Relaxed surfaces of Mn3Pt7 (C2/m)

Miller indices refer to the conventional cell with roughly a = 14.3 Å, b = 3.9 Å, c = 5.5 Å, beta = 102.3°. A slab's termination, or an adsorbate's site, needn't be the most stable one. Unless it was free, the lattice is the bulk crystal's, which may come from another functional.

A (100) slab (12 Mn and 28 Pt atoms), relaxed in r2SCAN:
40
Lattice="3.9125 0 0 0 11.0357 0 0 0 26.777" pbc="T T F"
Mn 0 5.328 7.231
Mn 0 10.845 7.231
Pt 0 2.563 7.324
Pt 0 8.081 7.324
Pt 1.956 1.173 8.475
Pt 1.956 3.965 8.45
Pt 1.956 6.69 8.475
Pt 1.956 9.483 8.45
Pt 0 5.297 9.929
Pt 0 10.815 9.929
Mn 0 2.557 9.961
Mn 0 8.075 9.961
Pt 1.956 1.18 11.3
Pt 1.956 6.698 11.3
Pt 1.956 3.943 11.355
Pt 1.956 9.461 11.355
Pt 0 2.573 12.717
Mn 0 5.329 12.669
Pt 0 8.091 12.717
Mn 0 10.847 12.669
Pt 1.956 1.097 14.06
Mn 1.956 3.858 14.108
Pt 1.956 6.614 14.06
Mn 1.956 9.376 14.108
Pt 0 5.244 15.422
Pt 0 10.762 15.422
Pt 0 2.489 15.477
Pt 0 8.007 15.477
Mn 1.956 1.112 16.816
Pt 1.956 3.891 16.848
Mn 1.956 6.63 16.816
Pt 1.956 9.408 16.848
Pt 0 2.497 18.302
Pt 0 5.222 18.327
Pt 0 8.015 18.302
Pt 0 10.74 18.327
Pt 1.956 1.106 19.453
Mn 1.956 3.86 19.546
Pt 1.956 6.624 19.453
Mn 1.956 9.378 19.546

A (310) slab (24 Mn and 56 Pt atoms), relaxed in r2SCAN:
80
Lattice="9.1969 0 0 1.7678 10.8932 0 0 0 25.6551" pbc="T T F"
Mn 2.45 2.407 7.273
Mn 3.334 7.854 7.273
Pt 2.855 5.114 7.374
Pt 3.739 10.56 7.374
Pt 9.154 1.441 7.801
Pt 9.601 4.127 7.826
Pt 10.038 6.888 7.801
Pt 10.485 9.574 7.826
Mn 6.674 0.444 8.336
Mn 7.558 5.891 8.336
Pt 7.152 3.157 8.357
Pt 8.036 8.603 8.357
Pt 4.604 2.179 8.843
Pt 5.101 4.897 8.805
Pt 5.488 7.626 8.843
Pt 5.985 10.344 8.805
Pt 2.131 1.194 9.611
Mn 2.587 3.891 9.633
Pt 3.015 6.641 9.611
Mn 3.471 9.337 9.633
Mn 9.183 2.806 10.124
Mn 10.067 8.253 10.124
Pt 8.786 0.083 10.211
Pt 9.67 5.529 10.211
Pt 6.683 1.816 10.733
Pt 7.567 7.263 10.733
Pt 7.163 4.543 10.769
Pt 8.047 9.99 10.769
Mn 4.211 0.831 11.253
Pt 4.658 3.572 11.322
Mn 5.095 6.277 11.253
Pt 5.542 9.019 11.322
Pt 2.098 2.564 11.934
Pt 2.982 8.01 11.934
Pt 2.584 5.276 11.975
Pt 3.468 10.723 11.975
Pt 8.812 1.558 12.531
Mn 9.271 4.275 12.548
Pt 9.696 7.005 12.531
Mn 10.155 9.721 12.548
Pt 6.295 0.468 13.125
Mn 6.72 3.198 13.107
Pt 7.179 5.915 13.125
Mn 7.604 8.645 13.107
Pt 4.21 2.196 13.68
Pt 4.696 4.909 13.721
Pt 5.094 7.643 13.68
Pt 5.58 10.356 13.721
Pt 2.136 3.9 14.333
Pt 3.02 9.347 14.333
Mn 1.699 1.195 14.402
Mn 2.583 6.642 14.402
Pt 8.424 0.21 14.922
Pt 8.828 2.929 14.886
Pt 9.308 5.656 14.922
Pt 9.712 8.376 14.886
Pt 6.321 1.943 15.444
Pt 7.205 7.39 15.444
Mn 6.808 4.666 15.531
Mn 7.692 10.113 15.531
Pt 3.779 0.832 16.044
Mn 4.207 3.582 16.022
Pt 4.663 6.278 16.044
Mn 5.091 9.028 16.022
Pt 2.19 5.293 16.812
Pt 3.074 10.74 16.812
Pt 1.693 2.575 16.85
Pt 2.577 8.022 16.85
Mn 8.433 1.582 17.319
Pt 8.839 4.316 17.298
Mn 9.317 7.029 17.319
Pt 9.723 9.762 17.298
Pt 6.39 3.345 17.829
Pt 7.274 8.792 17.829
Pt 5.953 0.585 17.854
Pt 6.837 6.031 17.854
Pt 3.939 2.359 18.281
Pt 4.823 7.805 18.281
Mn 4.344 5.065 18.382
Mn 5.228 10.512 18.382

A (201) slab (18 Mn and 42 Pt atoms), relaxed in r2SCAN with the first 20 atoms held:
60
Lattice="3.9125 0 0 0 19.6819 0 0 0 24.0425" pbc="T T F"
Mn 1.956 1.919 11.032
Pt 0 3.87 11.028
Mn 1.956 5.811 11.023
Mn 0 7.867 11.04
Pt 1.956 9.808 11.035
Mn 0 11.76 11.032
Pt 1.956 13.711 11.028
Mn 0 15.652 11.023
Mn 1.956 17.708 11.04
Pt 0 19.649 11.035
Pt 0 5.867 12.928
Pt 1.956 7.802 12.939
Pt 1.956 15.708 12.928
Pt 0 17.643 12.939
Pt 0 1.891 13.019
Pt 1.956 3.879 12.974
Pt 0 9.796 13.008
Pt 1.956 11.732 13.019
Pt 0 13.72 12.974
Pt 1.956 19.637 13.008
Mn 0 7.836 7.125
Mn 1.956 17.677 7.125
Mn 1.956 1.72 7.155
Mn 0 4.129 7.177
Pt 1.956 5.946 7.195
Pt 1.956 9.739 7.189
Mn 0 11.561 7.155
Mn 1.956 13.97 7.177
Pt 0 15.787 7.195
Pt 0 19.58 7.189
Pt 0 1.965 8.989
Pt 1.956 3.866 8.981
Pt 1.956 11.805 8.989
Pt 0 13.707 8.981
Pt 0 9.788 9.114
Pt 1.956 19.629 9.114
Pt 0 5.885 9.169
Pt 1.956 7.813 9.17
Pt 1.956 15.726 9.169
Pt 0 17.654 9.17
Pt 0 3.869 14.898
Mn 1.956 5.841 14.927
Pt 0 7.787 14.89
Mn 1.956 9.738 14.944
Pt 1.956 13.71 14.898
Mn 0 15.682 14.927
Pt 1.956 17.628 14.89
Mn 0 19.579 14.944
Mn 1.956 1.932 14.96
Mn 0 11.773 14.96
Pt 0 1.867 16.768
Pt 1.956 3.893 16.777
Pt 0 5.84 16.781
Pt 1.956 7.787 16.775
Pt 0 9.785 16.756
Pt 1.956 11.707 16.768
Pt 0 13.734 16.777
Pt 1.956 15.681 16.781
Pt 0 17.628 16.775
Pt 1.956 19.626 16.756

A (001) slab (12 Mn and 28 Pt atoms, net moment 1.4 μB), relaxed in r2SCAN:
40
Lattice="7.3462 0 0 2.0838 7.5425 0 0 0 25.0742" pbc="T T F"
Mn 7.315 0.003 7.331
Pt 4.687 0.739 7.871
Pt 5.706 4.502 7.932
Pt 2.098 1.375 8.24
Pt 3.172 5.284 8.249
Pt 6.825 2.191 8.71
Pt 7.856 5.924 8.712
Mn 4.119 2.91 9.229
Mn 5.188 6.693 9.238
Pt 1.579 3.619 9.76
Pt 2.622 7.396 9.905
Mn 5.34 0.56 10.391
Mn 6.369 4.322 10.427
Pt 2.708 1.295 10.914
Pt 3.735 5.041 10.923
Pt 7.415 2.033 11.48
Pt 8.443 5.763 11.479
Pt 5.827 6.511 11.947
Pt 4.782 2.735 11.96
Mn 2.144 3.465 12.505
Mn 3.195 7.237 12.569
Pt 5.82 0.425 13.114
Pt 6.858 4.192 13.127
Pt 3.186 1.127 13.594
Pt 4.242 4.94 13.595
Pt 0.547 1.865 14.16
Pt 1.604 5.661 14.151
Mn 6.316 6.381 14.647
Mn 5.261 2.6 14.683
Pt 2.717 3.306 15.169
Pt 3.76 7.084 15.314
Mn 6.482 0.25 15.845
Mn 7.497 4.01 15.836
Pt 3.776 0.968 16.365
Pt 4.829 4.778 16.362
Pt 1.157 1.785 16.835
Pt 2.167 5.418 16.825
Pt 6.979 6.2 17.142
Pt 5.914 2.42 17.203
Mn 3.286 3.157 17.743
